Relaxed crystal structures

LiY6Al3S14 (P3), relaxed in r2SCAN+rVV10:
{"group": "P3", "cell": {"a": 9.6, "c": 6.095}, "sites": [["Y", "3d", 0.3792, 0.227, 0.25], ["Y", "3d", 0.6228, 0.7773, 0.7464], ["Al", "1a", 0, 0, 0.0754], ["Li", "1a", 0, 0, 0.5641], ["Al", "1b", "1/3", "2/3", 0.1687], ["Al", "1c", "2/3", "1/3", 0.6756], ["S", "3d", 0.1008, 0.2387, 0.3198], ["S", "3d", 0.8982, 0.7656, 0.8478], ["S", "3d", 0.5193, 0.0907, 0.5216], ["S", "3d", 0.4778, 0.9093, 0.014], ["S", "1b", "1/3", "2/3", 0.5337], ["S", "1c", "2/3", "1/3", 0.0395]]}

LiY6Al3Se14 (P3), relaxed in r2SCAN+rVV10:
{"group": "P3", "cell": {"a": 10.024, "c": 6.41}, "sites": [["Y", "3d", 0.3787, 0.2231, 0.25], ["Y", "3d", 0.6226, 0.781, 0.7463], ["Al", "1a", 0, 0, 0.0773], ["Li", "1a", 0, 0, 0.5638], ["Al", "1b", "1/3", "2/3", 0.1647], ["Al", "1c", "2/3", "1/3", 0.6723], ["Se", "3d", 0.1053, 0.2438, 0.3225], ["Se", "3d", 0.8939, 0.7618, 0.8486], ["Se", "3d", 0.5191, 0.0867, 0.5184], ["Se", "3d", 0.4781, 0.9133, 0.0107], ["Se", "1b", "1/3", "2/3", 0.5337], ["Se", "1c", "2/3", "1/3", 0.0401]]}

YAlH6 (R-3m), relaxed in r2SCAN+rVV10:
{"group": "R-3m", "cell": {"a": 6.226, "c": 5.979}, "sites": [["Y", "3b", 0, 0, 0.5], ["Al", "3a", 0, 0, 0], ["H", "18h", 0.1217, 0.8783, 0.1822]]}

YAlS3 (Pnma), relaxed in r2SCAN+rVV10:
{"group": "Pnma", "cell": {"a": 6.78, "b": 9.017, "c": 6.23}, "sites": [["Y", "4c", 0.1019, 0.25, 0.9636], ["Al", "4b", 0, 0, 0.5], ["S", "4c", 0.4719, 0.25, 0.124], ["S", "8d", 0.3161, 0.0574, 0.6821]]}

YAlSe2S (Pnma), relaxed in r2SCAN+rVV10:
{"group": "Pnma", "cell": {"a": 7.119, "b": 9.084, "c": 6.501}, "sites": [["Y", "4c", 0.1122, 0.25, 0.9873], ["Al", "4b", 0, 0, 0.5], ["S", "4c", 0.472, 0.25, 0.122], ["Se", "8d", 0.3197, 0.0586, 0.6761]]}

LiLa3Y3Al3Se14 (P3), relaxed in r2SCAN+rVV10:
{"group": "P3", "cell": {"a": 10.239, "c": 6.461}, "sites": [["Y", "3d", 0.379, 0.2238, 0.25], ["La", "3d", 0.624, 0.7827, 0.7528], ["Al", "1a", 0, 0, 0.0753], ["Li", "1a", 0, 0, 0.5548], ["Al", "1b", "1/3", "2/3", 0.1668], ["Al", "1c", "2/3", "1/3", 0.6732], ["Se", "3d", 0.1014, 0.2377, 0.3129], ["Se", "3d", 0.8965, 0.762, 0.85], ["Se", "3d", 0.5234, 0.0917, 0.5179], ["Se", "3d", 0.4778, 0.9144, 0.029], ["Se", "1b", "1/3", "2/3", 0.5295], ["Se", "1c", "2/3", "1/3", 0.0413]]}

LiLa3Y3Al3Te2Se12 (P3), relaxed in r2SCAN+rVV10:
{"group": "P3", "cell": {"a": 10.421, "c": 6.556}, "sites": [["Y", "3d", 0.3707, 0.2304, 0.255], ["La", "3d", 0.6315, 0.7734, 0.7633], ["Al", "1a", 0, 0, 0.0808], ["Li", "1a", 0, 0, 0.5549], ["Al", "1b", "1/3", "2/3", 0.1385], ["Al", "1c", "2/3", "1/3", 0.6398], ["Se", "3d", 0.0944, 0.2347, 0.3155], ["Se", "3d", 0.9058, 0.7669, 0.8567], ["Se", "3d", 0.5149, 0.0939, 0.5012], ["Se", "3d", 0.4857, 0.9116, 0.0157], ["Te", "1b", "1/3", "2/3", 0.5234], ["Te", "1c", "2/3", "1/3", 0.0301]]}

YAlSeS2 (Pnma), relaxed in r2SCAN+rVV10:
{"group": "Pnma", "cell": {"a": 6.785, "b": 9.52, "c": 6.258}, "sites": [["Y", "4c", 0.0947, 0.25, 0.9342], ["Al", "4b", 0, 0, 0.5], ["Se", "4c", 0.4681, 0.25, 0.1328], ["S", "8d", 0.3132, 0.06, 0.6873]]}

LiLa3Y3Al3Se14 (P1), relaxed in r2SCAN+rVV10:
{"group": "P1", "cell": {"a": 7.415, "b": 6.762, "c": 12.384, "alpha": 74.3, "beta": 88.61, "gamma": 89.98}, "sites": [["La", "1a", 0.08, 0.98, 0], ["La", "1a", 0.5873, 0.5409, 0.0017], ["La", "1a", 0.8658, 0.8434, 0.3676], ["Y", "1a", 0.3525, 0.3236, 0.3601], ["Y", "1a", 0.8841, 0.1951, 0.6271], ["Y", "1a", 0.3848, 0.6912, 0.6263], ["Li", "1a", -0.0365, 0.4161, 0.1991], ["Al", "1a", 0.4707, 0.9144, 0.1947], ["Al", "1a", -0.0305, 0.6077, 0.7895], ["Al", "1a", 0.4746, 0.106, 0.786], ["Se", "1a", 0.4596, 0.1356, -0.0168], ["Se", "1a", 0.9683, 0.4118, -0.0173], ["Se", "1a", 0.2962, 0.6291, 0.1542], ["Se", "1a", 0.7756, 0.7602, 0.153], ["Se", "1a", 0.6415, 0.202, 0.2392], ["Se", "1a", 0.1748, 0.0735, 0.237], ["Se", "1a", 0.3032, 0.7746, 0.8386], ["Se", "1a", 0.7948, 0.9033, 0.8371], ["Se", "1a", 0.6763, 0.4502, 0.7331], ["Se", "1a", 0.1824, 0.3217, 0.7335], ["Se", "1a", 0.4867, 0.6816, 0.4097], ["Se", "1a", -0.0094, 0.3973, 0.4144], ["Se", "1a", 0.5243, 0.0974, 0.576], ["Se", "1a", 0.0253, 0.8249, 0.5925]]}

LiLa3Y3Al3Se14 (P1), relaxed in r2SCAN+rVV10:
{"group": "P1", "cell": {"a": 6.454, "b": 10.098, "c": 10.215, "alpha": 118.62, "beta": 90.08, "gamma": 90.2}, "sites": [["Li", "1a", 0.0002, -0.0001, -0.0001], ["La", "1a", 0.3042, 0.2126, 0.3842], ["La", "1a", 0.8035, 0.3801, 0.164], ["La", "1a", 0.8056, 0.7938, 0.6256], ["Y", "1a", 0.3063, 0.6252, 0.8492], ["Y", "1a", 0.3066, 0.161, 0.7855], ["Y", "1a", 0.809, 0.8419, 0.2178], ["Al", "1a", 0.3908, 0.6758, 0.3341], ["Al", "1a", 0.4853, 0.0021, 0.0028], ["Al", "1a", 0.8849, 0.3365, 0.6777], ["Se", "1a", 0.0234, 0.0881, 0.5418], ["Se", "1a", 0.0256, 0.6739, 0.3324], ["Se", "1a", 0.0346, 0.4844, 0.5782], ["Se", "1a", 0.0429, 0.4341, 0.9161], ["Se", "1a", 0.2265, 0.8897, 0.1324], ["Se", "1a", 0.2489, 0.8665, 0.7631], ["Se", "1a", 0.2544, 0.2397, 0.1005], ["Se", "1a", 0.5187, 0.3433, 0.6824], ["Se", "1a", 0.5308, 0.5304, 0.44], ["Se", "1a", 0.5316, 0.923, 0.4674], ["Se", "1a", 0.5392, 0.5777, 0.093], ["Se", "1a", 0.7077, 0.7695, 0.9061], ["Se", "1a", 0.7097, 0.1097, 0.8712], ["Se", "1a", 0.7213, 0.1279, 0.2398]]}
